Relaxed surfaces of LaS3Tl3 (R-3)

Miller indices refer to the conventional cell with roughly a = 7.3 Å, c = 28.2 Å. A slab's termination, or an adsorbate's site, needn't be the most stable one. Unless it was free, the lattice is the bulk crystal's, which may come from another functional.

A (0001) slab (4 La, 12 S and 12 Tl atoms), relaxed in r2SCAN+rVV10:
28
Lattice="7.2139 0 0 -3.6069 6.2474 0 0 0 31.9553" pbc="T T F"
Tl 4.942 0 7.812
Tl 1.135 1.967 7.812
Tl -2.471 4.28 7.812
S 2.592 0.003 9.473
S 5.915 2.243 9.473
S 2.314 4.001 9.473
La 3.607 2.082 11.189
La 0 4.165 11.179
S 1.304 2.276 12.907
S -2.288 3.98 12.907
S 0.984 6.239 12.907
Tl 2.256 0.013 14.553
Tl 6.074 1.947 14.553
Tl 2.491 4.287 14.553
Tl 1.139 2.218 17.403
Tl -2.256 4.151 17.403
Tl 1.116 6.125 17.403
S 2.288 0.185 19.048
S 5.91 1.889 19.048
S 2.623 4.174 19.048
La 0 0 20.776
La 3.607 2.082 20.766
S 4.9 0.164 22.482
S 1.299 1.922 22.482
S 4.622 4.162 22.482
Tl -1.135 2.197 24.143
Tl 2.272 4.165 24.143
Tl -1.136 6.132 24.143
